Relaxed structures: InAs/Al0.6875Ga0.3125P0.0625Sb0.9375 on InP(001)

Each layer is strained to the substrate's lattice, and an alloy is one quasirandom cell.

Bulk Al0.6875Ga0.3125P0.0625Sb0.9375, strained in its (001) plane (11 Al, 5 Ga, 1 P and 15 Sb atoms), relaxed in r2SCAN+rVV10:
32
Lattice="8.3226 0 0 0 8.3226 0 0 0 12.6098" pbc="T T T"
Al 0.003 0.003 0.791
Al 4.158 0.025 0.811
Al 4.158 4.138 0.811
Ga 0.002 4.158 0.782
Sb 2.061 0.043 2.405
Sb 6.261 0.04 2.401
Sb 2.05 4.122 2.397
Sb 6.272 4.125 2.393
Al 2.072 6.243 3.934
Al 6.253 6.243 3.934
Al 1.919 2.082 4.078
Al 6.401 2.082 4.077
P 0.001 2.068 5.53
Sb 4.158 2.088 5.503
Sb 0.002 6.245 5.538
Sb 4.162 6.24 5.519
Ga 0.006 0.133 6.99
Al 0.005 4 6.968
Al 4.162 0.013 7.097
Al 4.161 4.154 7.109
Sb 2.05 0.026 8.646
Sb 6.28 0.03 8.633
Sb 2.045 4.139 8.645
Sb 6.283 4.134 8.632
Ga 2.075 2.085 10.242
Ga 6.249 2.084 10.237
Ga 2.046 6.241 10.212
Al 6.266 6.239 10.207
Sb 0 2.085 11.812
Sb 4.162 2.081 11.796
Sb -0.001 6.237 11.825
Sb 4.152 6.244 11.806

A superlattice of the two layers (18 Al, 24 As, 6 Ga, 24 In, 2 P and 22 Sb atoms), relaxed in r2SCAN:
96
Lattice="8.3226 0 0 0 8.3226 0 0 0 37.8361" pbc="T T T"
In -0.001 0.119 0.684
In -0.001 4.046 0.684
In 4.162 0.018 0.82
In 4.162 4.146 0.831
As 2.041 0.031 2.332
As 6.282 0.03 2.333
As 2.039 4.133 2.335
As 6.284 4.134 2.337
In 2.075 2.081 3.948
In 6.249 2.081 3.949
In 2.043 6.244 3.888
In 6.281 6.244 3.889
As 4.162 6.243 5.443
As 0.001 2.082 5.53
As 4.162 2.082 5.514
As 0.001 6.244 5.514
In 0.001 4.166 7.098
In 4.162 4.182 7.069
In 0.001 8.321 7.099
In 4.162 8.305 7.069
As 2.089 4.167 8.666
As 6.235 4.168 8.666
As 2.089 8.319 8.666
As 6.235 8.319 8.666
In 2.084 2.082 10.246
In 6.24 2.082 10.245
In 2.083 6.243 10.251
In 6.242 6.243 10.251
As 0.001 2.081 11.833
As 4.162 2.081 11.829
As 0.001 6.244 11.83
As 4.162 6.244 11.83
In 4.162 0 13.411
In 0.001 4.167 13.416
In 4.162 4.163 13.406
In 0.001 8.319 13.418
As 2.088 4.171 14.992
As 6.237 4.171 14.992
As 2.086 8.315 14.997
As 6.238 8.315 14.997
In 2.079 2.084 16.559
In 6.245 2.084 16.558
In 2.1 6.24 16.591
In 6.223 6.239 16.59
As 0 2.087 18.15
As 4.162 2.081 18.156
As 0 6.237 18.16
As 4.162 6.242 18.237
Al -0.001 0.002 19.487
Al 4.162 0.04 19.548
Al 4.162 4.122 19.545
Ga 0 4.162 19.52
Sb 2.05 0.043 21.123
Sb 6.273 0.044 21.125
Sb 2.055 4.119 21.13
Sb 6.268 4.118 21.133
Al 2.071 6.248 22.655
Al 6.253 6.248 22.656
Al 1.914 2.075 22.804
Al 6.405 2.075 22.809
Sb 4.156 2.085 24.229
Sb 4.162 6.24 24.242
P 0.001 2.066 24.262
Sb 0.002 6.241 24.26
Ga 0.005 0.128 25.716
Al 0.005 4 25.695
Al 4.161 0.01 25.824
Al 4.16 4.154 25.834
Sb 2.049 0.024 27.373
Sb 6.278 0.027 27.362
Sb 2.045 4.139 27.373
Sb 6.282 4.134 27.361
Ga 2.039 6.24 28.942
Al 6.262 6.238 28.94
Ga 2.072 2.084 28.972
Ga 6.25 2.083 28.967
Sb -0.001 2.082 30.549
Sb 4.162 2.077 30.526
Sb 4.147 6.243 30.538
Sb 8.318 6.238 30.561
Al 0.003 0 32.143
Al 4.157 4.136 32.148
Ga 0.002 4.157 32.13
Al 4.157 0.024 32.155
Sb 2.056 4.117 33.742
Sb 6.264 4.12 33.736
Sb 2.065 0.045 33.758
Sb 6.257 0.042 33.751
Al 2.088 6.238 35.28
Al 6.235 6.238 35.278
Al 1.915 2.086 35.438
Al 6.405 2.085 35.431
Sb 4.162 2.087 36.84
Sb 0 6.243 36.845
P 8.32 2.083 36.856
Sb 4.162 6.238 36.87
